Relaxed structures: Pmn21 Cu2ZnSiS4(010) on P-4m2 InGaSb2(100) [zincblende (110)]

3 cells of Cu2ZnSiS4(010) on 5 of InGaSb2(100), with [001] along [001]; the film is strained by +4.8% and +1.7% in the plane and −2.3% along its normal. The learned potential PET-MAD placed the film on the substrate, for up to three pairs of terminations. DFT then relaxed up to 6 Å on each side of the interface, with the rest of the substrate held and the rest of the film rigid, and the same atoms of each slab alone.

The interface (36 Cu, 25 Ga, 25 In, 72 S, 50 Sb, 18 Si and 18 Zn atoms), relaxed in r2SCAN+rVV10:
244
Lattice="0 6.3882 0 -22.2233 0 0 0 0 53.76" pbc="T T F"
Sb -17.781 1.559 7.267
Sb -13.336 1.559 7.267
Sb -8.892 1.559 7.267
Sb -4.447 1.559 7.267
Sb -0.003 1.559 7.267
Ga -20.004 2.757 8.128
Ga -15.559 2.757 8.128
Ga -11.115 2.757 8.128
Ga -6.67 2.757 8.128
Ga -2.225 2.757 8.128
In -22.221 0.079 9.7
In -17.776 0.079 9.7
In -13.331 0.079 9.7
In -8.887 0.079 9.7
In -4.442 0.079 9.7
Sb -20.002 4.736 9.86
Sb -15.557 4.736 9.86
Sb -11.112 4.736 9.86
Sb -6.668 4.736 9.86
Sb -2.223 4.736 9.86
Sb -17.779 1.708 12.028
Sb -13.334 1.708 12.028
Sb -8.889 1.708 12.028
Sb -4.445 1.708 12.028
Sb 0 1.708 12.028
Ga -20.001 3.194 12.028
Ga -15.556 3.194 12.028
Ga -11.112 3.194 12.028
Ga -6.667 3.194 12.028
Ga -2.222 3.194 12.028
In -17.779 0 14.25
In -13.334 0 14.25
In -8.889 0 14.25
In -4.445 0 14.25
In 0 0 14.25
Sb -20.001 4.681 14.25
Sb -15.556 4.681 14.25
Sb -11.112 4.681 14.25
Sb -6.667 4.681 14.25
Sb -2.222 4.681 14.25
Sb -17.779 1.708 16.472
Sb -13.334 1.708 16.472
Sb -8.889 1.708 16.472
Sb -4.445 1.708 16.472
Sb 0 1.708 16.472
Ga -20.001 3.194 16.472
Ga -15.556 3.194 16.472
Ga -11.112 3.194 16.472
Ga -6.667 3.194 16.472
Ga -2.222 3.194 16.472
In -17.779 0 18.695
In -13.334 0 18.695
In -8.889 0 18.695
In -4.445 0 18.695
In 0 0 18.695
Sb -20.001 4.681 18.695
Sb -15.556 4.681 18.695
Sb -11.112 4.681 18.695
Sb -6.667 4.681 18.695
Sb -2.222 4.681 18.695
Sb -17.779 1.708 20.917
Sb -13.334 1.708 20.917
Sb -8.889 1.708 20.917
Sb -4.445 1.708 20.917
Sb 0 1.708 20.917
Ga -20.001 3.194 20.917
Ga -15.556 3.194 20.917
Ga -11.112 3.194 20.917
Ga -6.667 3.194 20.917
Ga -2.222 3.194 20.917
Sb -20.001 4.673 23.119
Sb -15.571 4.679 23.121
Sb -11.121 4.728 23.101
Sb -6.662 4.728 23.102
Sb -2.211 4.682 23.119
In -22.221 6.386 23.148
In -17.783 6.387 23.149
In -13.358 0.023 23.165
In -8.891 0.048 23.172
In -4.426 0.026 23.167
Sb -8.891 1.893 25.332
Ga -20.003 3.169 25.308
Ga -15.598 3.225 25.349
Ga -2.183 3.232 25.348
Ga -11.155 3.321 25.347
Sb -22.216 1.674 25.409
Sb -17.791 1.669 25.414
Sb -13.347 1.797 25.361
Sb -4.435 1.805 25.36
Ga -6.629 3.326 25.351
In -8.893 6.161 27.069
In -13.404 6.282 27.379
In -4.375 6.287 27.374
In -22.124 6.132 27.468
In -17.878 6.125 27.477
Sb -15.542 4.531 27.639
Sb -2.236 4.54 27.636
Sb -11.126 4.639 27.628
Sb -6.654 4.648 27.63
Sb -20.007 4.287 27.695
S -21.748 1.298 29.821
S -18.215 1.301 29.822
S -14.234 1.302 29.793
S -3.503 1.302 29.795
S -10.797 1.309 29.901
S -6.937 1.311 29.904
Cu -14.503 3.602 29.851
Cu -3.236 3.6 29.855
Cu -21.666 3.598 29.954
Cu -18.281 3.593 29.99
Cu -10.802 3.608 29.976
Cu -6.939 3.609 29.978
S -5.072 4.75 30.835
S -12.669 4.75 30.835
Zn -16.195 0.511 30.949
Si -12.518 0.547 30.912
Si -5.217 0.547 30.915
Zn -1.542 0.505 30.949
Si -19.982 0.585 30.896
Zn -8.867 0.505 31.021
S -16.346 4.484 31.001
S -8.871 4.465 30.962
S -1.383 4.478 30.993
S -19.978 4.826 30.988
S -12.595 1.298 32.92
S -5.14 1.296 32.923
S -19.98 1.356 32.891
Zn -12.568 3.693 32.905
Zn -5.171 3.692 32.904
S -1.45 1.559 33.05
Zn -19.981 3.739 33.047
Si -16.292 3.746 33.01
Si -8.869 3.728 32.975
Si -1.441 3.743 33.004
S -16.281 1.562 33.051
S -8.867 1.556 33.122
Cu -14.457 0.442 33.985
Cu -10.722 0.444 33.974
Cu -7.013 0.446 33.98
Cu -3.275 0.438 33.978
Cu -21.839 0.474 33.979
Cu -18.118 0.474 33.972
S -14.544 4.516 34.015
S -10.616 4.517 34.003
S -7.123 4.517 34.004
S -3.19 4.514 34.01
S -21.947 4.542 34.06
S -18.012 4.544 34.06
S -21.723 1.326 36.129
S -18.225 1.323 36.124
S -14.315 1.326 36.129
S -10.817 1.323 36.124
S -6.907 1.326 36.129
S -3.409 1.323 36.124
Cu -21.846 3.65 36.163
Cu -18.13 3.646 36.158
Cu -14.439 3.65 36.163
Cu -10.723 3.646 36.158
Cu -7.031 3.65 36.163
Cu -3.315 3.646 36.158
S -19.982 4.751 37.037
S -12.574 4.751 37.037
S -5.167 4.751 37.037
Si -19.973 0.537 37.136
Si -12.566 0.537 37.136
Si -5.158 0.537 37.136
Zn -16.279 0.522 37.246
Zn -8.871 0.522 37.246
Zn -1.463 0.522 37.246
S -16.285 4.5 37.245
S -8.877 4.5 37.245
S -1.469 4.5 37.245
S -19.991 1.309 39.134
S -12.583 1.309 39.134
S -5.175 1.309 39.134
Zn -19.982 3.717 39.138
Zn -12.575 3.717 39.138
Zn -5.167 3.717 39.138
Si -16.27 3.735 39.246
Si -8.862 3.735 39.246
Si -1.455 3.735 39.246
S -16.28 1.56 39.343
S -8.872 1.56 39.343
S -1.464 1.56 39.343
Cu -21.837 0.456 40.221
Cu -18.145 0.455 40.213
Cu -14.43 0.456 40.221
Cu -10.738 0.455 40.213
Cu -7.022 0.456 40.221
Cu -3.33 0.455 40.213
S -21.929 4.522 40.255
S -18.02 4.52 40.252
S -14.521 4.522 40.255
S -10.612 4.52 40.252
S -7.113 4.522 40.255
S -3.204 4.52 40.252
S -21.736 1.319 42.368
S -18.224 1.32 42.366
S -14.328 1.319 42.368
S -10.816 1.32 42.366
S -6.92 1.319 42.368
S -3.408 1.32 42.366
Cu -21.828 3.632 42.394
Cu -18.123 3.635 42.392
Cu -14.42 3.632 42.394
Cu -10.715 3.635 42.392
Cu -7.012 3.632 42.394
Cu -3.307 3.635 42.392
S -19.977 4.744 43.251
S -12.57 4.744 43.251
S -5.162 4.744 43.251
Si -19.978 0.523 43.359
Si -12.571 0.523 43.359
Si -5.163 0.523 43.359
Zn -16.276 0.487 43.504
Zn -8.868 0.487 43.504
Zn -1.46 0.487 43.504
S -16.273 4.474 43.458
S -8.865 4.474 43.458
S -1.458 4.474 43.458
S -19.983 1.31 45.365
S -12.575 1.31 45.365
S -5.168 1.31 45.365
Zn -19.978 3.757 45.393
Zn -12.571 3.757 45.393
Zn -5.163 3.757 45.393
Si -16.274 3.764 45.499
Si -8.866 3.764 45.499
Si -1.458 3.764 45.499
S -16.28 1.566 45.638
S -8.872 1.566 45.638
S -1.464 1.566 45.638
Cu -21.893 0.234 45.901
Cu -18.075 0.234 45.903
Cu -14.486 0.234 45.901
Cu -10.667 0.234 45.903
Cu -7.078 0.234 45.901
Cu -3.259 0.234 45.903
S -21.938 4.49 46.513
S -18.019 4.492 46.509
S -14.53 4.49 46.513
S -10.612 4.492 46.509
S -7.123 4.49 46.513
S -3.204 4.492 46.509

The strained slab of Pmn21 Cu2ZnSiS4(010) alone (36 Cu, 72 S, 18 Si and 18 Zn atoms), relaxed in r2SCAN+rVV10:
144
Lattice="0 6.3882 0 -22.2233 0 0 0 0 30.24" pbc="T T F"
S -21.727 1.308 6.794
S -18.231 1.307 6.795
S -14.32 1.307 6.794
S -10.823 1.307 6.795
S -6.912 1.307 6.795
S -3.416 1.307 6.795
Cu -21.779 3.451 7.379
Cu -18.183 3.45 7.38
Cu -14.371 3.45 7.38
Cu -10.775 3.45 7.38
Cu -6.963 3.45 7.38
Cu -3.367 3.45 7.38
S -19.98 4.766 7.67
S -12.573 4.766 7.67
S -5.165 4.766 7.67
Si -19.98 0.587 7.81
Si -12.572 0.586 7.81
Si -5.164 0.586 7.81
Zn -16.275 0.575 7.919
Zn -8.867 0.574 7.919
Zn -1.46 0.575 7.919
S -16.276 4.517 7.938
S -8.869 4.516 7.938
S -1.461 4.517 7.937
Zn -19.981 3.674 9.797
Zn -12.573 3.674 9.797
Zn -5.165 3.674 9.797
S -19.979 1.273 9.85
S -12.572 1.272 9.85
S -5.164 1.272 9.85
Si -16.275 3.729 9.948
Si -8.867 3.729 9.948
Si -1.46 3.729 9.948
S -16.274 1.56 10.054
S -8.866 1.56 10.054
S -1.458 1.56 10.055
Cu -21.835 0.438 10.921
Cu -18.121 0.436 10.915
Cu -14.428 0.438 10.921
Cu -10.713 0.436 10.915
Cu -7.02 0.438 10.921
Cu -3.305 0.436 10.915
S -21.925 4.514 10.942
S -18.035 4.513 10.94
S -14.518 4.514 10.942
S -10.627 4.513 10.94
S -7.11 4.514 10.942
S -3.219 4.513 10.94
S -21.723 1.331 13.058
S -18.225 1.328 13.053
S -14.315 1.331 13.058
S -10.817 1.328 13.053
S -6.908 1.331 13.058
S -3.41 1.328 13.053
Cu -21.847 3.655 13.092
Cu -18.131 3.651 13.087
Cu -14.439 3.655 13.092
Cu -10.723 3.651 13.087
Cu -7.031 3.655 13.092
Cu -3.315 3.651 13.087
S -19.982 4.756 13.966
S -12.575 4.756 13.966
S -5.167 4.756 13.966
Si -19.974 0.542 14.065
Si -12.566 0.542 14.065
Si -5.158 0.542 14.065
Zn -16.279 0.527 14.175
Zn -8.871 0.527 14.175
Zn -1.464 0.527 14.175
S -16.285 4.505 14.174
S -8.877 4.505 14.174
S -1.47 4.505 14.174
S -19.991 1.314 16.063
S -12.583 1.314 16.063
S -5.175 1.314 16.063
Zn -19.983 3.722 16.068
Zn -12.575 3.722 16.068
Zn -5.167 3.722 16.068
Si -16.27 3.74 16.175
Si -8.863 3.74 16.175
Si -1.455 3.74 16.175
S -16.28 1.565 16.273
S -8.872 1.565 16.273
S -1.465 1.565 16.273
Cu -18.146 0.46 17.143
Cu -10.738 0.46 17.143
Cu -3.33 0.46 17.143
Cu -21.838 0.461 17.151
Cu -14.43 0.461 17.151
Cu -7.022 0.461 17.151
S -21.929 4.527 17.185
S -18.02 4.525 17.181
S -14.521 4.527 17.185
S -10.612 4.525 17.181
S -7.114 4.527 17.185
S -3.205 4.525 17.181
S -21.736 1.324 19.298
S -18.224 1.325 19.295
S -14.328 1.324 19.298
S -10.816 1.325 19.295
S -6.921 1.324 19.298
S -3.409 1.325 19.295
Cu -21.828 3.637 19.324
Cu -18.123 3.64 19.321
Cu -14.42 3.637 19.324
Cu -10.715 3.64 19.321
Cu -7.013 3.637 19.324
Cu -3.307 3.64 19.321
S -19.978 4.749 20.18
S -12.57 4.749 20.18
S -5.162 4.749 20.18
Si -19.979 0.528 20.289
Si -12.571 0.528 20.289
Si -5.163 0.528 20.289
Zn -16.276 0.492 20.433
Zn -8.868 0.492 20.433
Zn -1.461 0.492 20.433
S -16.273 4.479 20.387
S -8.866 4.479 20.387
S -1.458 4.479 20.387
S -19.983 1.315 22.294
S -12.576 1.315 22.294
S -5.168 1.315 22.294
Zn -19.979 3.762 22.322
Zn -12.571 3.762 22.322
Zn -5.163 3.762 22.322
Si -16.274 3.769 22.428
Si -8.867 3.769 22.428
Si -1.459 3.769 22.428
S -16.28 1.571 22.567
S -8.872 1.571 22.567
S -1.464 1.571 22.567
Cu -21.894 0.239 22.83
Cu -18.075 0.239 22.833
Cu -14.486 0.239 22.83
Cu -10.667 0.239 22.833
Cu -7.078 0.239 22.83
Cu -3.26 0.239 22.833
S -21.939 4.495 23.443
S -18.02 4.497 23.439
S -14.531 4.495 23.443
S -10.612 4.497 23.439
S -7.123 4.495 23.443
S -3.204 4.497 23.439

The interface (36 Cu, 25 Ga, 25 In, 72 S, 50 Sb, 18 Si and 18 Zn atoms), relaxed in r2SCAN+rVV10:
244
Lattice="0 6.3882 0 -22.2233 0 0 0 0 53.76" pbc="T T F"
Sb -20.008 4.46 7.264
Sb -15.563 4.46 7.264
Sb -11.119 4.46 7.264
Sb -6.674 4.46 7.264
Sb -2.229 4.46 7.264
In -17.786 5.939 8.014
In -13.341 5.939 8.014
In -8.896 5.939 8.014
In -4.452 5.939 8.014
In -0.007 5.939 8.014
Ga -19.996 3.246 9.646
Ga -15.551 3.246 9.646
Ga -11.106 3.246 9.646
Ga -6.662 3.246 9.646
Ga -2.217 3.246 9.646
Sb -22.22 1.752 9.706
Sb -17.775 1.752 9.706
Sb -13.331 1.752 9.706
Sb -8.886 1.752 9.706
Sb -4.441 1.752 9.706
In -17.779 0 11.923
In -13.334 0 11.923
In -8.889 0 11.923
In -4.445 0 11.923
In 0 0 11.923
Sb -20.001 4.681 11.923
Sb -15.556 4.681 11.923
Sb -11.112 4.681 11.923
Sb -6.667 4.681 11.923
Sb -2.222 4.681 11.923
Sb -17.779 1.708 14.146
Sb -13.334 1.708 14.146
Sb -8.889 1.708 14.146
Sb -4.445 1.708 14.146
Sb 0 1.708 14.146
Ga -20.001 3.194 14.146
Ga -15.556 3.194 14.146
Ga -11.112 3.194 14.146
Ga -6.667 3.194 14.146
Ga -2.222 3.194 14.146
In -17.779 0 16.368
In -13.334 0 16.368
In -8.889 0 16.368
In -4.445 0 16.368
In 0 0 16.368
Sb -20.001 4.681 16.368
Sb -15.556 4.681 16.368
Sb -11.112 4.681 16.368
Sb -6.667 4.681 16.368
Sb -2.222 4.681 16.368
Sb -17.779 1.708 18.59
Sb -13.334 1.708 18.59
Sb -8.889 1.708 18.59
Sb -4.445 1.708 18.59
Sb 0 1.708 18.59
Ga -20.001 3.194 18.59
Ga -15.556 3.194 18.59
Ga -11.112 3.194 18.59
Ga -6.667 3.194 18.59
Ga -2.222 3.194 18.59
In -17.779 0 20.813
In -13.334 0 20.813
In -8.889 0 20.813
In -4.445 0 20.813
In 0 0 20.813
Sb -20.001 4.681 20.813
Sb -15.556 4.681 20.813
Sb -11.112 4.681 20.813
Sb -6.667 4.681 20.813
Sb -2.222 4.681 20.813
Sb -17.78 1.707 23.047
Ga -20.004 3.181 22.988
Ga -15.551 3.178 22.991
Ga -11.103 3.195 23.042
Ga -6.682 3.193 23.05
Ga -2.232 3.166 22.996
Sb -13.32 1.702 23.051
Sb -8.888 1.682 23.073
Sb -4.469 1.688 23.06
Sb -0.004 1.698 23.052
Sb -20.002 4.772 25.136
Sb -15.55 4.788 25.124
Sb -2.233 4.741 25.154
In -17.777 0.076 25.344
In -13.291 0.058 25.336
In -0.019 0.057 25.342
Sb -6.698 4.622 25.335
Sb -11.107 4.696 25.272
In -4.508 6.382 25.315
In -8.883 0.027 25.361
Ga -15.577 2.88 26.893
Ga -20.001 2.901 26.95
Ga -2.211 2.857 26.969
Ga -11.133 3.022 27.353
Ga -6.64 2.933 27.456
Sb -4.319 1.483 27.686
Sb -22.184 1.629 27.681
Sb -13.442 1.6 27.679
Sb -17.785 1.659 27.677
Sb -8.969 1.503 27.756
S -10.705 4.622 29.673
S -6.725 4.606 29.716
S -3.242 4.644 29.817
S -21.534 4.695 29.846
S -14.16 4.67 29.844
Cu -10.409 0.522 29.862
S -18.074 4.7 29.875
Cu -21.69 0.592 30.009
Cu -17.971 0.602 30.031
Cu -14.092 0.588 29.998
Cu -3.323 0.558 29.973
Cu -6.839 0.439 30.187
S -19.838 1.749 30.823
Si -12.429 3.914 30.848
S -12.232 1.734 30.857
S -5.087 1.748 30.947
Zn -8.736 3.903 30.895
Si -4.966 3.92 30.866
Si -19.809 3.952 30.899
S -16.029 1.46 30.971
S -1.395 1.454 30.978
Zn -16.123 3.903 30.974
Zn -1.26 3.896 30.956
S -8.676 1.471 31.088
Zn -19.811 0.668 32.895
Zn -12.401 0.67 32.924
S -19.817 4.663 32.928
S -12.354 4.665 32.86
S -5.033 4.677 32.873
Si -16.08 0.708 32.98
Zn -4.999 0.675 33.01
Si -1.322 0.706 32.986
S -8.698 4.91 33.029
Si -8.697 0.707 33.076
S -16.081 4.922 33.096
S -1.315 4.918 33.078
S -21.794 1.488 33.995
S -17.833 1.491 33.994
S -14.338 1.496 34.015
S -3.047 1.502 34.038
Cu -21.691 3.808 33.973
Cu -17.937 3.81 33.965
Cu -14.22 3.824 33.965
Cu -10.521 3.803 33.977
Cu -6.876 3.814 33.984
Cu -3.166 3.824 33.964
S -10.449 1.487 34.051
S -6.959 1.497 34.075
S -21.553 4.678 36.127
S -18.056 4.676 36.122
S -14.146 4.678 36.127
S -10.648 4.676 36.122
S -6.738 4.678 36.127
S -3.24 4.676 36.122
Cu -21.677 0.614 36.161
Cu -17.961 0.611 36.156
Cu -14.269 0.614 36.161
Cu -10.553 0.611 36.156
Cu -6.861 0.614 36.161
Cu -3.146 0.611 36.156
S -19.813 1.715 37.035
S -12.405 1.715 37.035
S -4.997 1.715 37.035
Si -19.804 3.889 37.134
Si -12.396 3.889 37.134
Si -4.988 3.889 37.134
S -16.115 1.465 37.243
S -8.708 1.465 37.243
S -1.3 1.465 37.243
Zn -16.11 3.874 37.244
Zn -8.702 3.874 37.244
Zn -1.294 3.874 37.244
Zn -19.813 0.682 39.137
Zn -12.405 0.682 39.137
Zn -4.997 0.682 39.137
S -19.821 4.662 39.132
S -12.413 4.662 39.132
S -5.006 4.662 39.132
Si -16.101 0.699 39.244
Si -8.693 0.699 39.244
Si -1.285 0.699 39.244
S -16.11 4.913 39.342
S -8.703 4.913 39.342
S -1.295 4.913 39.342
S -17.85 1.484 40.25
S -10.443 1.484 40.25
S -3.035 1.484 40.25
Cu -21.668 3.809 40.22
Cu -17.976 3.807 40.211
Cu -14.26 3.809 40.22
Cu -10.568 3.807 40.211
Cu -6.852 3.809 40.22
Cu -3.161 3.807 40.211
S -21.759 1.486 40.253
S -14.351 1.486 40.253
S -6.944 1.486 40.253
Cu -21.658 0.596 42.392
Cu -17.953 0.599 42.39
Cu -14.251 0.596 42.392
Cu -10.545 0.599 42.39
Cu -6.843 0.596 42.392
Cu -3.138 0.599 42.39
S -21.566 4.671 42.366
S -18.054 4.672 42.364
S -14.159 4.671 42.366
S -10.646 4.672 42.364
S -6.751 4.671 42.366
S -3.239 4.672 42.364
S -19.808 1.708 43.249
S -12.4 1.708 43.249
S -4.992 1.708 43.249
Si -19.809 3.875 43.358
Si -12.401 3.875 43.358
Si -4.994 3.875 43.358
S -16.104 1.438 43.456
S -8.696 1.438 43.456
S -1.288 1.438 43.456
Zn -16.106 3.84 43.502
Zn -8.699 3.84 43.502
Zn -1.291 3.84 43.502
Zn -19.809 0.722 45.391
Zn -12.401 0.722 45.391
Zn -4.993 0.722 45.391
S -19.814 4.662 45.363
S -12.406 4.662 45.363
S -4.998 4.662 45.363
Si -16.105 0.728 45.497
Si -8.697 0.728 45.497
Si -1.289 0.728 45.497
S -16.11 4.918 45.636
S -8.702 4.918 45.636
S -1.295 4.918 45.636
Cu -21.724 3.586 45.899
Cu -17.905 3.587 45.901
Cu -14.316 3.586 45.899
Cu -10.498 3.587 45.901
Cu -6.908 3.586 45.899
Cu -3.09 3.587 45.901
S -21.769 1.455 46.511
S -17.85 1.456 46.507
S -14.361 1.455 46.511
S -10.442 1.456 46.507
S -6.953 1.455 46.511
S -3.034 1.456 46.507
